Relaxed surfaces of TaC (P63/mmc)

Miller indices refer to the conventional cell with roughly a = 3.1 Å, c = 15.9 Å. A slab's termination, or an adsorbate's site, needn't be the most stable one. Unless it was free, the lattice is the bulk crystal's, which may come from another functional.

A (10-10) slab (24 C and 24 Ta atoms), relaxed in r2SCAN:
48
Lattice="3.149 0 0 0 15.7623 0 0 0 28.5356" pbc="T T F"
C 0 11.822 7.82
Ta 1.575 10.447 8.521
Ta 1.575 13.197 8.521
C 0 9.095 9.238
C 0 14.548 9.238
C 1.575 11.822 10.22
Ta 1.575 7.972 10.301
Ta 1.575 15.671 10.301
C 0 1.329 11.043
C 0 6.552 11.043
Ta 0 10.414 11.149
Ta 0 13.229 11.149
Ta 1.575 2.441 12.026
Ta 1.575 5.44 12.026
C 1.575 9.158 12.006
C 1.575 14.486 12.006
C 0 3.941 12.82
C 0 11.822 12.926
Ta 0 7.931 12.954
Ta 0 15.713 12.954
C 1.575 1.319 13.757
C 1.575 6.562 13.757
Ta 1.575 10.409 13.803
Ta 1.575 13.235 13.803
Ta 0 2.528 14.733
Ta 0 5.354 14.733
C 0 9.2 14.778
C 0 14.443 14.778
Ta 1.575 0.05 15.581
C 1.575 3.941 15.61
Ta 1.575 7.831 15.581
C 1.575 11.822 15.715
C 0 1.277 16.53
C 0 6.605 16.53
Ta 0 10.322 16.51
Ta 0 13.321 16.51
Ta 1.575 2.533 17.387
Ta 1.575 5.348 17.387
C 1.575 9.21 17.493
C 1.575 14.434 17.493
Ta 0 0.091 18.235
Ta 0 7.79 18.235
C 0 3.941 18.316
C 1.575 1.214 19.298
C 1.575 6.667 19.298
Ta 0 2.565 20.014
Ta 0 5.316 20.014
C 1.575 3.941 20.715

A (10-11) slab (24 C and 24 Ta atoms), relaxed in r2SCAN with the first 24 atoms held:
48
Lattice="3.149 0 0 1.5745 15.9965 0 0 0 28.5439" pbc="T T F"
C 1.575 5.403 11.691
C 3.149 10.719 11.689
Ta 3.149 1.256 11.897
Ta 1.575 9.177 12.344
Ta 3.149 4.03 12.377
Ta 3.149 14.602 12.36
Ta 1.575 11.951 12.824
C 1.575 2.488 13.032
C 3.149 7.804 13.029
C 1.575 15.725 13.477
Ta 1.575 6.371 13.704
C 3.149 13.014 13.931
C 3.149 4.938 14.379
C 1.575 10.254 14.376
Ta 1.575 0.791 14.584
Ta 3.149 8.712 15.032
Ta 1.575 14.137 15.048
Ta 1.575 3.565 15.064
Ta 3.149 11.486 15.512
C 3.149 2.023 15.719
C 1.575 7.339 15.717
C 3.149 15.26 16.165
Ta 3.149 5.906 16.391
C 1.575 12.549 16.618
Ta 1.575 12.748 7.783
C 3.149 13.946 8.533
C 1.575 11.208 9.084
Ta 3.149 9.639 9.809
Ta 1.575 14.994 9.787
C 1.575 8.221 10.242
Ta 3.149 12.411 10.258
C 1.575 0.275 10.732
Ta 3.149 6.908 11.138
C 1.575 13.527 11.277
C 3.149 9.628 16.954
C 1.575 4.515 17.072
Ta 3.149 0.341 17.224
Ta 1.575 8.28 17.588
Ta 3.149 13.773 17.635
Ta 3.149 3.14 17.702
C 1.575 1.58 18.373
C 3.149 6.937 18.426
C 1.575 14.714 18.876
Ta 1.575 5.417 18.958
C 3.149 4.117 19.803
Ta 3.149 15.932 19.811
Ta 1.575 2.646 20.282
C 3.149 1.18 20.733

A (20-21) slab (48 C and 48 Ta atoms), relaxed in r2SCAN with the first 54 atoms held:
96
Lattice="3.149 0 0 1.5745 31.6424 0 0 0 29.4956" pbc="T T F"
Ta 1.575 20.64 11.752
C 1.575 0.744 11.856
C 3.149 11.308 11.857
C 1.575 24.456 12.082
Ta 3.149 15.234 12.197
C 1.575 6.011 12.311
C 3.149 19.159 12.536
C 1.575 29.723 12.538
Ta 1.575 9.827 12.641
Ta 3.149 1.897 12.868
Ta 1.575 12.632 12.884
Ta 3.149 23.085 12.876
Ta 3.149 4.702 13.11
C 1.575 16.447 13.214
C 3.149 27.011 13.215
C 3.149 8.517 13.44
Ta 3.149 30.937 13.555
C 1.575 21.715 13.67
C 1.575 3.221 13.895
C 3.149 13.785 13.896
Ta 1.575 25.53 14
Ta 1.575 7.147 14.234
Ta 3.149 17.6 14.226
Ta 1.575 28.336 14.242
Ta 3.149 20.405 14.469
C 3.149 0.509 14.573
C 1.575 11.073 14.574
C 3.149 24.221 14.799
Ta 1.575 14.999 14.914
C 3.149 5.776 15.028
C 1.575 18.924 15.253
C 3.149 29.488 15.255
Ta 3.149 9.592 15.358
Ta 1.575 1.662 15.585
Ta 3.149 12.397 15.601
Ta 1.575 22.85 15.593
Ta 1.575 4.467 15.827
C 3.149 16.212 15.931
C 1.575 26.776 15.932
C 1.575 8.282 16.157
Ta 1.575 30.702 16.272
C 3.149 21.48 16.387
C 3.149 2.986 16.612
C 1.575 13.55 16.613
Ta 3.149 25.295 16.717
Ta 1.575 17.365 16.943
Ta 3.149 6.912 16.951
Ta 3.149 28.1 16.959
Ta 1.575 20.17 17.186
C 1.575 0.274 17.29
C 3.149 10.838 17.291
C 1.575 23.986 17.516
Ta 3.149 14.764 17.631
C 1.575 5.541 17.745
Ta 1.575 12.976 7.788
C 3.149 27.436 8.138
C 3.149 14.234 8.424
Ta 1.575 26.007 8.714
Ta 1.575 28.746 8.945
C 1.575 11.559 9.22
C 3.149 24.591 9.322
Ta 1.575 15.375 9.588
C 3.149 30.038 9.787
Ta 3.149 10.065 10.074
Ta 3.149 12.858 10.283
Ta 1.575 23.374 10.28
C 3.149 16.726 10.423
C 1.575 27.235 10.523
C 1.575 8.691 10.63
C 3.149 21.872 10.897
Ta 1.575 31.069 10.941
C 1.575 14.06 11.207
Ta 3.149 25.746 11.328
Ta 1.575 17.744 11.517
Ta 3.149 7.464 11.637
Ta 3.149 28.566 11.569
Ta 1.575 9.422 17.952
C 3.149 18.686 17.971
C 1.575 29.183 18.01
Ta 3.149 22.536 18.196
Ta 3.149 1.422 18.253
Ta 3.149 4.251 18.499
C 1.575 15.833 18.738
C 3.149 8.132 18.872
Ta 3.149 30.55 18.885
C 1.575 21.33 19.172
C 1.575 2.757 19.297
Ta 1.575 6.641 19.537
Ta 3.149 17.16 19.54
Ta 3.149 19.912 19.783
C 1.575 31.592 20.038
C 1.575 18.478 20.346
C 3.149 5.424 20.494
Ta 1.575 1.246 20.871
Ta 1.575 3.99 21.101
C 3.149 2.568 21.675

A (10-12) slab (24 C and 24 Ta atoms), relaxed in r2SCAN:
48
Lattice="3.149 0 0 0 16.6793 0 0 0 27.7243" pbc="T T F"
Ta 1.575 11.892 7.759
C 0 12.963 8.675
C 1.575 10.2 8.837
Ta 0 8.562 9.285
C 1.575 7.097 9.487
Ta 0 5.653 10.129
Ta 1.575 13.805 10.055
Ta 0 11.209 10.179
C 1.575 4.078 10.393
Ta 0 2.641 11.019
C 0 14.919 11.146
C 0 9.298 11.297
C 1.575 1.17 11.379
C 1.575 12.175 11.354
Ta 1.575 7.73 11.745
C 0 6.246 12.109
Ta 1.575 15.881 12.278
Ta 1.575 4.791 12.611
Ta 0 13.106 12.607
Ta 1.575 10.433 12.682
C 0 3.241 12.988
Ta 1.575 1.759 13.518
C 0 0.163 13.822
C 1.575 14.115 13.778
C 1.575 8.49 13.903
C 0 11.218 13.947
Ta 0 6.894 14.207
C 1.575 5.412 14.736
Ta 0 14.9 15.042
Ta 0 3.862 15.114
Ta 1.575 12.226 15.118
Ta 0 9.452 15.446
C 1.575 2.407 15.615
Ta 0 0.923 15.98
C 0 7.484 16.345
C 0 13.158 16.37
C 1.575 16.035 16.427
C 1.575 10.414 16.578
Ta 1.575 6.012 16.706
C 0 4.575 17.331
Ta 1.575 14.123 17.545
Ta 1.575 3 17.595
Ta 0 11.528 17.67
C 0 1.556 18.237
Ta 1.575 0.091 18.44
C 0 15.133 18.887
C 1.575 12.37 19.05
Ta 0 13.441 19.965
